Relaxed structures: amorphous Si62Al26Ca12 oxynitride with 17% N

A learned potential made each cell by melting and quenching, and DFT then relaxed it at 0 K.

A cell of the glass, with its volume free (Al10Ca4N10O50Si23), relaxed in r2SCAN+rVV10:
97
Lattice="10.6335 0 0 0 10.6335 0 0 0 10.6335" pbc="T T T"
N 1.241 4.406 0.278
Al 8.363 6.54 0.418
O 9.888 9.537 0.385
Si 6.593 0.935 0.509
Si 2.464 5.563 0.637
O 10.134 6.993 0.589
Si 8.316 9.56 0.831
O 4.767 7.987 0.892
O 7.683 8.055 0.876
Si 0.159 3.241 1.082
O 5.604 10.528 1.333
Ca 1.263 10.261 1.382
O 7.498 1.851 1.502
O 3.636 4.915 1.553
O 1.818 6.747 1.56
O 0.753 1.868 1.687
O 8.012 5.47 1.763
Si 4.688 9.33 1.928
Si 0.34 7.107 2.074
O 9.822 3.69 2.299
O 8.108 10.219 2.303
Ca 6.099 6.58 2.408
N 3.215 9.859 2.412
Si 9.06 4.98 2.901
O 0.382 8.479 2.931
Si 7.923 1.131 2.99
O 10.235 6.063 3.028
Si 3.583 4.501 3.111
O 3.506 2.932 3.302
O 5.382 8.616 3.279
Al 0.26 1.734 3.416
O 6.617 1.669 3.839
O 4.874 5.244 3.791
O 1.335 0.356 3.855
O 2.338 5.269 3.862
N 9.233 1.415 3.982
Si 2.809 10.231 3.982
O 1.052 3.035 4.307
O 8.37 4.816 4.367
N 7.253 7.317 4.479
O 3.882 0.707 4.742
Al 0.632 8.45 4.745
Si 6.205 8.576 4.735
Al 2.963 2.345 4.863
Al 5.682 0.872 5.05
N 2.451 8.956 5.073
O 6.652 10.063 5.099
Si 1.876 5.753 5.33
O 0.766 6.844 5.322
Si 7.69 6.017 5.388
Al 4.756 5.196 5.552
Ca 7.832 2.84 5.821
Si 0.742 3.178 5.922
O 3.94 3.638 5.868
O 9.907 8.889 5.894
O 6.42 5.181 6.01
O 3.337 6.409 5.962
Ca 9.998 0.549 6.133
Si 3.407 8.139 6.199
N 5.123 8.311 6.181
N 1.786 1.865 6.282
O 1.419 4.595 6.333
O 5.857 1.887 6.466
O 9.925 2.95 6.474
N 8.76 6.346 6.725
Si 9.128 8.016 7.086
Al 4.784 2.964 7.29
O 8.413 0.769 7.629
O 2.84 8.46 7.703
Si 5.952 8.612 7.662
N 7.664 8.749 7.711
Si 2.105 1.605 7.873
O 3.74 1.715 8.131
O 7.829 4.07 8.051
Si 8.91 5.283 8.074
O 5.86 10.251 8.177
O 1.577 0.124 8.33
O 5.134 4.266 8.334
O 10.091 8.002 8.39
O 10.443 4.971 8.522
Si 7.608 10.356 8.478
O 1.451 2.79 8.747
O 5.269 7.705 8.834
Si 2.422 9.456 8.915
Al 4.743 0.647 9.131
Al 6.545 4.842 9.104
Si 0.474 3.843 9.449
O 8.158 5.968 9.419
O 3.654 10.101 9.717
Al 10.544 8.279 9.991
O 5.673 1.734 10.086
O 3.294 6.3 10.063
O 1.56 8.744 10.064
Si 4.784 6.986 10.214
N 7.581 10.484 10.207
O 9.975 3.01 10.311
O 5.911 5.835 10.514

A cell of the glass, with its volume free (Al10Ca5N10O51Si23), relaxed in r2SCAN+rVV10:
99
Lattice="11.028 0 0 0 11.028 0 0 0 11.028" pbc="T T T"
O 2.801 5.718 0.12
N 3.906 8.197 0.124
Al 4.124 4.555 0.214
O 6.905 7.83 0.238
Si 3.635 9.885 0.241
N 9.862 3.749 0.379
Ca 2.031 1.595 0.56
O 7.187 4.224 0.83
O 2.173 10.278 0.886
Si 9.779 0.212 1.014
Al 5.424 7.506 1.053
Al 0.952 9.017 1.072
O 10.487 9.823 1.111
O 4.83 10.483 1.145
O 3.778 3.079 1.171
O 5.101 5.648 1.415
O 10.796 1.484 1.473
Si 10.368 3.088 1.772
O 8.577 0.284 2.108
O 0.767 3.767 2.161
Si 6.492 4.799 2.185
O 1.397 8.065 2.466
Si 4.248 3.124 2.743
O 5.227 8.38 2.656
Si 4.956 10.035 2.704
O 7.218 5.992 2.902
O 9.334 3.093 3.017
N 5.851 3.474 3.113
Ca 3.056 6.582 3.144
O 1.757 1.723 3.205
O 3.042 4.13 3.318
O 3.524 10.302 3.398
N 6.103 10.994 3.419
Si 7.737 10.975 3.412
Si 1.605 3.353 3.48
O 4.122 1.726 3.572
Si 2.46 0.389 3.951
Si 1.077 8.648 3.976
O 1.166 10.342 3.989
O 8.182 9.552 4.063
Al 5.827 1.666 4.156
O 7.796 1.442 4.37
Ca 6.503 7.343 4.4
Si 8.962 2.631 4.499
N 10.636 8.259 4.597
O 0.949 3.949 4.79
O 4.391 6.147 4.789
O 2.281 8.103 4.94
Si 9.366 9.091 5.098
O 10.251 1.897 5.258
O 2.618 0.781 5.509
N 8.944 3.932 5.581
O 6.551 5.252 5.63
O 4.251 3.485 5.748
Si 4.879 4.977 5.777
O 5.406 1.237 5.968
Al 10.785 3.571 5.965
O 9.675 10.4 5.975
O 8.425 8.197 6.222
Al 3.653 1.938 6.338
Ca 0.861 9.948 6.372
Si 7.854 4.795 6.498
O 5.818 8.102 6.539
Al 9.72 0.908 6.681
Ca 3.651 7.546 6.708
O 7.048 10.328 7.184
Si 5.861 0.384 7.314
O 8.378 1.739 7.292
O 4.499 5.487 7.268
O 8.796 5.883 7.25
Si 7.092 8.697 7.26
O 0.561 3.336 7.455
O 0.138 0.778 7.62
O 6.866 3.968 7.659
Si 9.267 7.421 7.658
O 4.51 10.564 7.661
N 10.779 7.997 7.817
N 2.735 1.55 7.992
Si 1.082 1.996 8.205
O 2.08 9.752 8.278
Si 7.455 2.51 8.353
O 6.159 1.505 8.46
Si 3.156 10.991 8.481
Al 5.432 4.919 8.606
N 7.913 8.019 8.601
O 2.612 7.183 8.815
Al 1.151 8.248 8.833
O 5.982 6.336 9.385
N 8.35 3.117 9.575
O 0.639 2.117 9.784
O 4.706 3.944 9.771
Si 7.325 7.049 9.919
O 3.588 10.97 10.042
Al 9.898 2.304 10.199
O 8.447 5.88 10.217
Si 2.752 7.156 10.447
O 9.36 0.674 10.575
O 1.257 7.999 10.651
Si 8.408 4.334 10.783

A cell of the glass, with its volume free (Al9Ca5N11O50Si24), relaxed in r2SCAN+rVV10:
99
Lattice="10.9165 0 0 0 10.9165 0 0 0 10.9165" pbc="T T T"
N 5.843 2.221 0.09
O 8.467 2.423 0.058
O 5.106 6.335 0.05
O 1.303 7.52 0.549
O 10.755 9.69 0.522
Si 7.075 3.19 0.672
Si 4.366 2.131 0.85
Si 9.864 2.15 0.865
O 4.715 8.775 1.042
Al 3.501 10.006 1.056
Si 2.038 6.12 1.231
O 10.542 3.581 1.261
Si 4.785 7.227 1.349
Si 0.758 8.854 1.507
O 4.22 0.597 1.648
O 3.359 6.698 1.997
O 2.141 9.465 2.024
O 8.389 6.057 2.105
O 9.565 1.305 2.199
O 4.256 2.909 2.325
N 7.289 3.561 2.28
N 1.088 5.498 2.378
O 5.76 6.769 2.543
Si 0.247 4.121 2.722
O 10.821 8.372 2.818
Si 8.272 4.628 3.073
Si 7.273 6.796 3.106
Al 4.119 1.403 3.286
O 7.72 8.284 3.375
O 1.09 2.99 3.503
O 9.796 4.369 3.604
Al 9.363 8.794 3.72
O 2.61 0.869 3.834
Si 9.466 0.958 3.774
Ca 5.396 4.108 3.802
O 8.806 10.432 3.975
Ca 1.825 7.083 4.119
N 7.323 5.513 4.239
O 0.025 0.808 4.405
Si 1.385 1.689 4.455
O 8.544 2.043 4.549
O 5.261 1.86 4.563
O 2.284 5.25 5.372
O 9.343 8.263 5.387
Ca 7.364 9.617 5.7
N 5.085 10.419 5.826
O 2.911 8.556 5.914
Si 5.537 1.106 6.013
O 1.756 2.019 5.972
Al 7.075 5.529 6.05
Si 8.209 2.228 6.139
O 5.312 4.654 6.323
O 6.571 7.253 6.318
O 7.714 3.836 6.409
N 0.553 7.016 6.356
Si 9.818 7.352 6.629
N 7.085 1.125 6.682
Si 1.429 5.528 6.658
O 8.949 5.92 6.695
Si 4.02 9.52 6.669
O 9.571 2.427 6.98
O 4.569 2.094 7.09
Al 9.32 4.186 7.192
Al 1.964 7.849 7.187
Al 2.716 1.835 7.347
O 0.314 4.513 7.355
Si 4.569 3.849 7.505
O 3.036 10.548 7.588
O 2.93 3.612 7.845
Si 6.148 7.756 7.798
O 4.664 8.421 7.756
O 2.296 6.199 7.967
O 9.56 8.22 7.976
O 7.12 9.016 8.194
O 6.432 6.469 8.742
O 1.968 1.264 8.846
O 2.099 8.491 8.827
O 9.39 4.274 9.001
Si 0.033 4.596 9.01
O 0.526 10.267 8.961
Si 2.148 10.285 8.998
N 4.841 4.37 9.095
Si 8.536 8.888 9.126
Ca 7.286 1.131 9.251
O 0.161 6.084 9.591
N 8.88 10.479 9.59
O 1.116 3.608 9.672
Al 3.107 4.082 9.725
Al 1.7 6.944 9.655
Si 5.877 5.428 9.868
Si 1.514 2.054 10.22
Si 10.425 10.674 10.153
O 8.351 7.854 10.31
O 2.913 10.388 10.395
O 7.092 4.652 10.65
O 2.546 5.611 10.632
N 0.052 1.336 10.749
Ca 9.034 5.965 10.844
N 2.976 2.593 10.882

A cell of the glass, with its volume free (Al10Ca4N10O50Si23), relaxed in r2SCAN+rVV10:
97
Lattice="10.7994 0 0 0 10.7994 0 0 0 10.7994" pbc="T T T"
Ca 7.217 8.423 0.107
Si 10.77 9.182 0.102
N 2.652 2.917 0.22
O 8.974 5.033 0.24
O 1.246 8.089 0.185
Si 7.687 1.206 0.425
O 9.419 8.56 0.629
O 9.133 0.554 0.716
O 4.183 0.858 0.789
Si 1.311 6.575 0.849
Si 5.656 0.124 1.002
O 5.29 9.392 1.236
Ca 2.957 9.736 1.198
O 0.556 10.317 1.23
Al 5.213 5.161 1.452
O 2.802 6.462 1.483
Si 8.181 5.215 1.611
O 6.805 4.316 1.653
N 6.601 1.341 1.75
O 7.653 6.769 1.795
Si 2.777 3.258 1.931
Si 10.074 0.273 2.001
O 4.402 3.664 2.049
O 0.168 6.485 1.994
O 1.486 4.191 2.213
Al 6.07 2.884 2.581
O 9.144 4.601 2.843
N 5.052 6.333 2.795
O 10.129 1.585 2.937
Si 3.49 6.801 2.941
Al 0.122 4.975 2.965
O 3.236 8.408 3.03
O 2.658 2.218 3.132
Ca 9.369 7.832 3.132
O 9.451 10.051 3.135
Al 6.57 7.074 3.377
O 2.983 10.686 3.581
O 6.589 8.678 3.993
N 6.698 3.345 4.184
O 2.637 6.336 4.21
Al 9.342 0.658 4.309
Si 3.349 1.333 4.284
O 7.809 6.275 4.283
Si 3.025 9.284 4.382
Al 7.984 4.577 4.481
O 0.201 5.584 4.586
N 4.898 1.383 4.775
O 1.522 9.026 4.962
N 7.79 0.907 5.177
Si 6.415 2.017 5.168
O 10.678 0.439 5.392
Si 1.582 5.894 5.368
O 4.169 9.168 5.507
Al 5.969 8.919 5.587
O 2.371 1.348 5.657
Si 0.797 1.502 6.093
O 8.359 4.166 6.095
O 2.292 4.676 6.068
O 0.203 2.973 6.279
O 1.34 7.058 6.523
Si 1.045 8.647 6.472
O 6.603 7.605 6.56
Si 7.455 0.523 6.794
O 10.27 8.906 6.845
O 6.318 10.141 6.835
Ca 4.254 0.482 7.015
N 6.489 1.918 7.056
O 4.194 3.073 7.324
Al 3.139 4.431 7.502
O 1.9 9.642 7.467
Si 8.073 4.597 7.573
O 8.748 0.174 7.741
O 0.75 1.21 7.801
O 8.452 6.159 7.817
Si 7.427 7.4 7.883
Al 0.148 3.051 8.029
Si 5.608 2.901 8.108
Si 9.531 9.602 8.139
O 4.093 5.685 8.23
O 9.307 3.796 8.377
N 6.504 4.377 8.362
O 1.757 3.833 8.552
O 8.32 8.595 8.609
Si 1.398 10.7 8.655
Si 5.467 5.634 9.062
O 6.353 7.05 9.101
N 10.776 9.894 9.327
N 2.741 0.42 9.459
O 4.969 2.161 9.486
O 0.065 3.007 10.052
Al 9.187 3.6 10.131
Si 3.59 1.633 10.248
Si 1.486 3.838 10.188
O 7.923 2.489 10.335
O 6.766 0.003 10.507
O 1.221 5.398 10.536
O 5.097 5.415 10.594

A cell of the glass, with its volume free (Al10Ca4N10O50Si23), relaxed in r2SCAN+rVV10:
97
Lattice="10.7238 0 0 0 10.7238 0 0 0 10.7238" pbc="T T T"
Si 7.78 0.256 0.232
Si 10.371 5.349 0.237
O 4.212 0.141 0.336
O 5.047 3.164 0.442
O 9.804 3.844 0.498
O 4.523 8.34 0.523
Si 3.391 9.514 0.703
Si 8.222 3.474 0.823
N 7.824 1.827 0.937
Al 2.007 5.782 1.235
O 1.97 1.798 1.404
Ca 9.059 8.177 1.361
O 0.225 6.208 1.522
O 7.159 10.364 1.685
O 2.829 4.271 1.757
Al 4.606 3.769 1.986
Ca 10.663 0.714 2.052
N 2.555 9.471 2.231
N 8.007 4.07 2.389
Si 7.445 1.079 2.473
Si 2.344 2.87 2.559
O 2.748 6.691 2.646
N 5.413 5.191 2.759
O 9.745 9.554 3.003
N 3.868 2.541 3.197
Si 7.061 5.201 3.203
O 7.577 6.782 3.202
Si 2.143 8.091 3.28
O 8.756 1.437 3.364
O 1.049 3.328 3.361
O 6.284 1.606 3.474
Si 4.274 6.208 3.55
O 4.81 7.71 3.526
Si 2.73 10.366 3.716
O 0.645 7.828 3.768
Al 8.57 3.138 3.943
O 1.618 0.7 4.075
O 4.332 10.701 4.122
Si 4.817 1.612 4.177
Si 10.165 8.792 4.356
O 2.742 8.935 4.589
O 6.717 9.088 4.601
O 7.544 4.457 4.709
Si 7.437 7.654 4.654
Al 4.972 8.947 4.714
O 3.654 5.577 4.843
Al 0.554 3.931 4.886
O 9.015 7.83 4.998
O 9.813 3.027 5.119
O 0.601 5.537 5.557
O 6.688 6.625 5.668
O 10.534 9.705 5.666
O 4.832 1.912 5.756
Ca 0.369 1.23 6.049
O 4.606 8.265 6.277
Al 7.245 5.116 6.38
O 1.307 3.347 6.468
O 5.997 3.97 6.812
Ca 4.412 5.863 6.825
O 6.996 1.409 7.042
Si 1.018 4.904 6.992
Si 5.687 2.4 7.077
Al 9.914 9.189 7.278
O 8.283 9.813 7.52
O 10.07 7.549 7.739
Si 4.173 8.778 7.709
O 2.58 9.107 7.72
O 2.295 5.525 7.764
O 10.478 4.971 8.026
N 7.862 5.706 8.018
Si 7.717 0.451 8.12
O 4.974 10.043 8.199
Si 9.47 6.218 8.343
N 0.283 10.253 8.39
N 5.024 2.16 8.61
O 9.011 1.301 8.679
O 4.425 7.482 8.699
Si 1.872 9.98 8.882
O 4.526 4.849 9.015
O 2.67 0.694 9.117
Al 4.739 0.523 9.399
Al 2.694 5.065 9.4
Si 10.092 0.386 9.549
O 6.822 0.249 9.585
Si 4.553 3.362 9.651
Si 7.508 5.67 9.691
O 2.838 3.281 9.79
N 9.162 6.269 10.12
O 0.321 1.417 10.336
O 1.164 5.19 10.339
O 6.277 6.583 10.333
Si 4.704 7.067 10.26
O 2.161 9.236 10.337
Al 1.997 1.835 10.354
O 7.361 4.205 10.366
O 3.355 6.192 10.723
N 9.246 10.2 10.718

A cell of the glass, with its volume free (Al9Ca5N11O50Si24), relaxed in r2SCAN+rVV10:
99
Lattice="10.7684 0 0 0 10.7684 0 0 0 10.7684" pbc="T T T"
O 3.446 0.929 0.008
O 3.482 6.819 0.634
Si 4.34 8.25 0.566
O 6.06 10.638 0.61
O 9.888 6.3 0.693
O 10.748 8.686 0.654
Ca 1.541 10.605 0.666
O 8.864 0.451 1.249
Al 8.983 4.787 1.181
O 3.538 9.499 1.204
Al 4.505 0.247 1.343
Al 7.599 9.985 1.341
O 0.698 1.77 1.393
Si 3.892 3.677 1.35
Si 9.811 7.692 1.505
O 8.24 8.205 1.562
N 5.503 7.653 1.729
Ca 1.441 6.208 1.774
O 4.579 2.285 1.891
O 7.723 3.498 1.881
O 2.347 3.958 1.924
O 10.508 4.211 1.934
N 4.994 4.839 1.967
O 7.513 5.893 2.02
Si 4.301 6.461 2.145
Si 0.907 3.119 2.172
Si 6.632 4.54 2.474
Si 6.975 7.533 2.549
O 10.407 7.474 3.019
O 7.118 9.548 2.996
Ca 9.112 2.01 3.114
N 4.894 0.191 3.176
N 3.112 6.778 3.21
O 2.727 1.638 3.388
Si 4.351 1.721 3.49
O 0.596 2.817 3.81
Si 6.287 10.559 4.009
O 6.802 4.343 4.147
O 7.215 1.155 4.182
N 6.779 7.068 4.181
O 9.057 5.497 4.378
Si 1.628 1.787 4.546
O 0.897 0.353 4.685
N 4.864 2.698 4.718
Al 10.177 6.785 4.693
Al 2.784 7.337 4.85
Si 7.547 5.701 4.882
Al 6.864 2.615 5.196
O 2.664 4.579 5.242
O 1.12 6.583 5.269
O 8.763 2.863 5.396
Al 5.668 7.86 5.418
O 2.471 9.01 5.403
N 6.022 9.709 5.443
Si 3.679 3.354 5.738
Si 1.315 10.017 5.808
N 2.389 2.202 6.017
N 4.175 7.005 6.031
O 9.199 7.374 6.051
O 10.706 9.304 6.091
Si 1.477 5.223 6.224
O 7.052 5.556 6.442
Si 9.796 3.222 6.619
N 0.065 4.543 6.656
O 6.525 2.268 6.859
Si 6.791 9.624 6.929
Si 9.564 8.625 6.981
O 10.7 1.878 7.061
N 4.463 4.057 7.086
O 6.528 7.956 7.078
O 8.392 9.751 7.134
Si 4.065 5.757 7.196
O 1.787 10.757 7.214
Si 1.508 1.623 7.37
O 2.41 5.766 7.517
Si 6.712 6.458 7.817
Si 5.572 2.998 7.904
O 8.86 3.571 7.92
Ca 3.459 9.017 8.037
O 5.977 10.306 8.13
O 5.179 6.172 8.338
O 10.152 8.121 8.414
O 4.616 1.893 8.65
Ca 9.813 5.701 8.693
O 2.027 2.119 8.831
O 7.826 6.475 8.892
O 6.528 3.586 9.107
Si 8.103 3.211 9.295
O 1.931 9.057 9.544
Al 0.233 9.027 9.635
O 8.309 1.643 9.667
Si 3.42 2.125 9.698
Al 6.243 9.894 9.774
O 10.452 10.726 9.797
O 4.987 8.652 9.898
O 7.988 9.813 10.184
O 8.874 4.174 10.321
Si 9.01 0.374 10.358
O 3.651 3.53 10.517
